Relaxed point defects in Pt5HfBe (P4/mmm)

Each is one defect in a periodic cell, named by the atoms that it adds and removes. Nearby atoms may have rearranged, and its site needn't be the most stable one. Unless it was free, the lattice is the bulk crystal's, which may come from another functional.

One Hf vacancy (Be8Hf7Pt40), relaxed in r2SCAN:
55
Lattice="0 -7.8569 6.8268 -7.8569 0 6.8268 -15.7138 -15.7138 13.6535" pbc="T T T"
Pt -1.956 -3.934 4.798
Pt -3.934 -1.956 4.798
Pt -7.85 -7.85 6.827
Pt -3.936 -7.85 6.827
Hf -5.893 -5.893 6.827
Pt -7.85 -3.936 6.827
Pt -3.936 -3.936 6.827
Pt -7.852 -9.829 8.855
Pt -3.934 -9.829 8.855
Pt -9.829 -7.852 8.855
Pt -5.893 -7.858 8.876
Pt -7.858 -5.893 8.876
Pt -9.829 -3.934 8.855
Be -11.786 -11.786 10.246
Be -7.856 -7.856 10.246
Pt -9.829 -11.79 11.625
Pt -5.893 -11.784 11.604
Pt -11.79 -9.829 11.625
Pt -7.852 -9.813 11.625
Pt -9.813 -7.852 11.625
Pt -5.893 -7.815 11.64
Pt -11.784 -5.893 11.604
Pt -7.815 -5.893 11.64
Pt -15.67 -15.67 13.654
Pt -11.829 -15.67 13.654
Hf -9.842 -13.75 13.654
Pt -15.67 -11.829 13.654
Pt -11.829 -11.829 13.654
Hf -13.75 -9.842 13.654
Hf -9.821 -9.821 13.654
Pt -15.709 -17.67 15.682
Pt -11.79 -17.67 15.682
Pt -17.67 -15.709 15.682
Pt -13.75 -15.672 15.667
Pt -15.672 -13.75 15.667
Pt -11.827 -13.75 15.667
Pt -17.67 -11.79 15.682
Pt -13.75 -11.827 15.667
Be -15.713 -19.643 17.072
Be -19.643 -15.713 17.072
Be -15.713 -15.713 17.062
Be -11.786 -15.713 17.062
Be -15.713 -11.786 17.062
Be -11.786 -11.786 17.062
Pt -13.75 -15.715 18.431
Pt -15.715 -13.75 18.431
Pt -13.75 -19.684 18.467
Pt -15.709 -17.686 18.452
Pt -17.686 -15.709 18.452
Pt -19.684 -13.75 18.467
Hf -17.657 -21.606 20.48
Hf -21.606 -17.657 20.48
Hf -17.678 -17.678 20.48
Pt -19.641 -21.606 22.53
Pt -21.606 -19.641 22.53

One Pt vacancy (Be8Hf8Pt39), relaxed in r2SCAN:
55
Lattice="0 -7.8569 6.8268 -7.8569 0 6.8268 -15.7138 -15.7138 13.6535" pbc="T T T"
Be -3.928 -3.928 3.413
Be 0 -3.928 3.413
Be -3.928 0 3.413
Pt -1.964 -3.936 4.796
Pt -3.936 -1.964 4.796
Pt -7.857 -7.857 6.827
Pt -3.916 -7.857 6.827
Hf -5.892 -5.892 6.827
Hf -1.914 -5.943 6.827
Pt -7.857 -3.916 6.827
Pt -3.928 -3.928 6.827
Hf -5.943 -1.914 6.827
Pt -7.857 -9.823 8.859
Pt -3.921 -9.82 8.858
Pt -9.823 -7.857 8.859
Pt -5.891 -7.857 8.859
Pt -7.857 -5.891 8.859
Pt -9.82 -3.921 8.858
Be -11.785 -11.785 10.24
Be -7.857 -11.785 10.24
Be -11.785 -7.857 10.24
Be -7.857 -7.857 10.262
Pt -9.82 -11.778 11.623
Pt -5.893 -11.778 11.623
Pt -11.778 -9.82 11.623
Pt -7.857 -9.807 11.643
Pt -9.807 -7.857 11.643
Pt -5.907 -7.857 11.643
Pt -11.778 -5.893 11.623
Pt -7.857 -5.907 11.643
Pt -11.798 -15.714 13.654
Hf -13.8 -13.8 13.654
Hf -9.821 -13.749 13.654
Pt -15.714 -11.798 13.654
Pt -11.785 -11.785 13.654
Hf -13.749 -9.821 13.654
Hf -9.771 -9.771 13.654
Pt -15.714 -17.664 15.664
Pt -11.793 -17.677 15.684
Pt -17.664 -15.714 15.664
Pt -13.764 -15.714 15.664
Pt -15.714 -13.764 15.664
Pt -11.793 -13.75 15.684
Pt -17.677 -11.793 15.684
Pt -13.75 -11.793 15.684
Be -15.714 -15.714 17.045
Pt -13.75 -19.65 18.449
Pt -15.714 -17.68 18.448
Pt -17.68 -15.714 18.448
Pt -13.748 -15.714 18.448
Pt -19.65 -13.75 18.449
Pt -15.714 -13.748 18.448
Hf -17.678 -17.678 20.48
Pt -19.635 -21.607 22.511
Pt -21.607 -19.635 22.511

One Be vacancy (Be7Hf8Pt40), relaxed in r2SCAN:
55
Lattice="0 -7.8569 6.8268 -7.8569 0 6.8268 -15.7138 -15.7138 13.6535" pbc="T T T"
Be -3.928 -3.928 3.413
Pt -1.963 -3.93 4.792
Pt -3.93 -1.963 4.792
Pt -3.928 -7.857 6.827
Hf -5.895 -5.895 6.811
Pt -7.857 -3.928 6.827
Pt -3.928 -3.928 6.827
Pt -7.857 -9.814 8.852
Pt -3.93 -9.82 8.862
Pt -9.814 -7.857 8.852
Pt -5.899 -7.857 8.852
Pt -7.857 -5.899 8.852
Pt -9.82 -3.93 8.862
Be -11.785 -11.785 10.24
Be -7.857 -11.776 10.24
Be -11.776 -7.857 10.24
Be -7.857 -7.857 10.24
Be -3.937 -7.857 10.24
Be -7.857 -3.937 10.24
Pt -9.82 -11.783 11.619
Pt -5.894 -11.783 11.619
Pt -11.783 -9.82 11.619
Pt -7.857 -9.814 11.628
Pt -9.814 -7.857 11.628
Pt -5.899 -7.857 11.628
Pt -11.783 -5.894 11.619
Pt -7.857 -5.899 11.628
Hf -9.819 -13.752 13.638
Hf -13.752 -9.819 13.638
Pt -15.714 -15.714 13.684
Pt -11.785 -15.714 13.654
Hf -13.752 -13.752 13.669
Pt -15.714 -11.785 13.654
Pt -11.785 -11.785 13.654
Hf -9.819 -9.819 13.669
Pt -15.714 -17.662 15.707
Pt -11.783 -17.676 15.688
Pt -17.662 -15.714 15.707
Pt -13.765 -15.714 15.707
Pt -15.714 -13.765 15.707
Pt -11.783 -13.751 15.688
Pt -17.676 -11.783 15.688
Pt -13.751 -11.783 15.688
Pt -13.751 -19.644 18.446
Pt -15.714 -17.662 18.427
Pt -17.662 -15.714 18.427
Pt -13.765 -15.714 18.427
Pt -19.644 -13.751 18.446
Pt -15.714 -13.765 18.427
Pt -15.714 -15.714 20.45
Hf -17.676 -21.609 20.496
Hf -21.609 -17.676 20.496
Hf -17.676 -17.676 20.465
Pt -19.644 -21.608 22.515
Pt -21.608 -19.644 22.515
